Relaxed point defects in Mg2CdSeS2 (Cmc21)

Each is one defect in a periodic cell, named by the atoms that it adds and removes. Nearby atoms may have rearranged, and its site needn't be the most stable one. Unless it was free, the lattice is the bulk crystal's, which may come from another functional.

Ag in place of one Cd atom (AgCd7Mg16S16Se8, atomic moments summing to 0.7 μB), relaxed in HSE06:
48
Lattice="0 -7.112 6.6439 0 -7.112 -6.6439 12.3793 0 0" pbc="T T T"
S 4.039 -9.554 -4.203
S 8.336 -9.557 -4.201
S 2.168 -6.016 -4.167
S 10.208 -6.018 -4.163
Se 12.378 -9.433 -4.134
Se 6.189 -5.832 -4.123
Cd 6.188 -8.39 -3.461
Ag 12.376 -4.854 -3.532
Mg 2.146 -8.276 -3.334
Mg 10.229 -8.28 -3.332
Mg 4.024 -4.714 -3.345
Mg 8.352 -4.715 -3.341
S 4.028 -11.815 -0.902
S 8.347 -11.816 -0.898
S 2.119 -8.28 -0.874
S 10.256 -8.282 -0.872
S 4.05 -4.692 -0.895
S 8.325 -4.692 -0.891
Se 12.375 -4.744 -0.906
S 2.175 -1.118 -0.89
S 10.199 -1.118 -0.888
Se 12.377 -11.989 -0.755
Se 6.188 -8.402 -0.801
Se 6.188 -1.286 -0.789
Cd 6.187 -12.944 -0.134
Mg 2.161 -5.98 -0.088
Mg 10.213 -5.981 -0.084
Cd 6.187 -5.849 -0.118
Cd 12.377 -2.183 -0.14
Mg 4.034 -9.54 -0.023
Mg 8.341 -9.54 -0.021
Cd 12.378 -9.449 -0.039
Mg 4.037 -2.421 -0.002
Mg 8.337 -2.422 0.001
Mg 2.174 -13.091 0.053
Mg 10.201 -13.091 0.056
S 4.037 -9.543 2.423
S 8.339 -9.545 2.426
S 2.124 -5.979 2.372
S 10.252 -5.982 2.376
Se 6.188 -5.855 2.537
Se 0 -9.403 2.646
Cd 6.188 -8.418 3.198
Cd 12.377 -4.859 3.244
Mg 2.178 -8.24 3.307
Mg 10.198 -8.243 3.31
Mg 4.02 -4.721 3.292
Mg 8.355 -4.722 3.295

Ag in place of one Cd atom (AgCd7Mg16S16Se8, charge -1), relaxed in HSE06:
48
Lattice="0 -7.112 6.6439 0 -7.112 -6.6439 12.3793 0 0" pbc="T T T"
S 4.047 -9.54 -4.199
S 8.33 -9.539 -4.198
S 2.191 -6.003 -4.228
S 10.188 -6 -4.227
Se 0 -9.377 -4.115
Se 6.189 -5.805 -4.079
Ag 0.004 -4.904 -3.466
Cd 6.189 -8.372 -3.446
Mg 2.152 -8.226 -3.339
Mg 10.226 -8.225 -3.341
Mg 3.992 -4.706 -3.334
Mg 8.386 -4.706 -3.333
S 4.044 -11.804 -0.88
S 8.329 -11.804 -0.879
S 2.15 -8.248 -0.885
S 10.223 -8.249 -0.887
S 4.042 -4.689 -0.876
S 8.33 -4.69 -0.875
S 2.143 -1.129 -0.892
S 10.23 -1.13 -0.893
Se 12.375 -11.949 -0.827
Se 6.187 -8.405 -0.781
Se 12.376 -4.849 -0.77
Se 6.188 -1.285 -0.765
Cd 6.186 -12.943 -0.087
Cd 12.377 -9.394 -0.072
Cd 6.186 -5.836 -0.121
Cd 12.376 -2.32 -0.134
Mg 2.138 -13.081 0.013
Mg 10.234 -13.083 0.014
Mg 4.019 -9.528 0
Mg 8.355 -9.528 0
Mg 2.124 -5.962 -0.016
Mg 10.248 -5.962 -0.016
Mg 4.012 -2.411 -0.005
Mg 8.362 -2.412 -0.004
S 4.044 -9.527 2.446
S 8.33 -9.527 2.447
S 2.161 -5.978 2.437
S 10.213 -5.978 2.437
Se 12.377 -9.393 2.543
Se 6.188 -5.829 2.543
Cd 6.188 -8.394 3.218
Cd 12.377 -4.828 3.163
Mg 2.116 -8.264 3.298
Mg 10.258 -8.264 3.298
Mg 4.029 -4.7 3.32
Mg 8.346 -4.699 3.321

Ag in place of one Cd atom (AgCd7Mg16S16Se8, charge +1, atomic moments summing to 1.4 μB), relaxed in HSE06:
48
Lattice="0 -7.112 6.6439 0 -7.112 -6.6439 12.3793 0 0" pbc="T T T"
S 4.017 -9.518 -4.192
S 8.354 -9.535 -4.189
Se -0.001 -9.425 -4.135
S 2.204 -5.915 -4.134
Se 6.177 -5.853 -4.132
S 10.151 -5.939 -4.135
Ag 12.363 -5.052 -3.658
Cd 6.189 -8.406 -3.438
Mg 10.228 -8.266 -3.314
Mg 2.141 -8.25 -3.317
Mg 8.256 -4.664 -3.29
Mg 4.108 -4.646 -3.292
Se 12.373 -4.788 -0.958
S 4.03 -11.794 -0.906
S 8.342 -11.804 -0.903
S 2.129 -8.263 -0.868
S 10.253 -8.275 -0.865
S 4.051 -4.67 -0.86
S 8.323 -4.68 -0.859
S 2.17 -1.104 -0.86
S 10.212 -1.117 -0.86
Se 6.194 -8.382 -0.789
Se 6.194 -1.271 -0.784
Se 12.372 -11.991 -0.722
Cd 6.184 -12.932 -0.146
Cd 0.005 -9.436 -0.14
Mg 2.182 -5.976 -0.062
Mg 10.19 -5.988 -0.059
Cd 6.185 -5.839 -0.092
Cd 0.005 -2.199 -0.149
Mg 2.192 -13.056 0.036
Mg 10.176 -13.071 0.04
Mg 4.053 -9.527 -0.021
Mg 8.33 -9.538 -0.015
Mg 4.054 -2.398 0.015
Mg 8.328 -2.41 0.018
S 4.061 -9.515 2.426
S 8.324 -9.53 2.431
S 2.097 -5.998 2.394
S 10.277 -6.013 2.398
Se 0.01 -9.48 2.596
Se 6.183 -5.81 2.552
Cd 6.196 -8.361 3.208
Mg 10.163 -8.268 3.349
Mg 2.225 -8.25 3.347
Cd 12.373 -4.855 3.271
Mg 4.002 -4.698 3.291
Mg 8.368 -4.715 3.295
